Computed properties of HfTa3Ti6Ir2 (R3m)

This crystal was derived from Zr2Ti3Ir (R-3m; itself a constructed crystal) by replacing Zr by Ta, then replacing 25% of the Ta by Hf in an ordered pattern.

We optimised the atoms and lattice with plane-wave r2SCAN in our DFT code, keeping the symmetry. For comparison we relaxed it with PBEsol (our DFT code) and the machine-learned potential MACE-MPA-0.

Computing times, on virtual CPUs of a shared AMD EPYC server
Method | k-points | One run
r2SCAN (our DFT code) | 7×7×7 | 2.2 min on 1 CPU
PBEsol (our DFT code) | 7×7×7 | 86 s on 1 CPU
r2SCAN+rVV10 (VASP) | 7×7×7 | not given
MACE-MPA-0 | n/a | under 1 s on 1 CPU
One run is the wall time to compute the 12-atom cell from scratch, at fixed geometry with those k-points, plus any analysis of its bands, orbitals and charges, which differs between methods.

The density of states is a broadened average over interpolated bands, and can be 20% or more from the value at the Fermi level itself.

data_HfTa3Ti6Ir2
_symmetry_space_group_name_H-M 'R3m'
_symmetry_Int_Tables_number 160
_cell_length_a 5.349
_cell_length_b 5.349
_cell_length_c 24.668
_cell_angle_alpha 90
_cell_angle_beta 90
_cell_angle_gamma 120
loop_
_atom_site_label
_atom_site_fract_x
_atom_site_fract_y
_atom_site_fract_z
Ti1 0.0018 0.5009 0.2509
Ti2 0.1673 0.3346 0.0822
Hf1 0 0 0.8121
Ta1 0 0 0.3112
Ta2 0 0 0.6873
Ta3 0 0 0.1906
Ir1 0 0 0.9999
Ir2 0 0 0.4997

Property | Method and value
Formation energy (eV/atom) | r2SCAN gives −0.417, PBEsol gives −0.379, MACE-MPA-0 gives −0.295
Volume per atom (Å³) | r2SCAN gives 16.98, PBEsol gives 16.54, MACE-MPA-0 gives 17.14
Bulk modulus (GPa) | PBEsol gives 179, MACE-MPA-0 gives 146
Density of states within 0.4 eV of E_F (states/eV per atom) | r2SCAN gives 0.85, PBEsol gives 0.90
Shear modulus (GPa) | PBEsol gives 74, MACE-MPA-0 gives 55
Debye temperature from elasticity (K) | PBEsol gives 330, MACE-MPA-0 gives 285

It has no band gap in r2SCAN.

At 0 K, r2SCAN finds no imaginary vibration at the zone centre.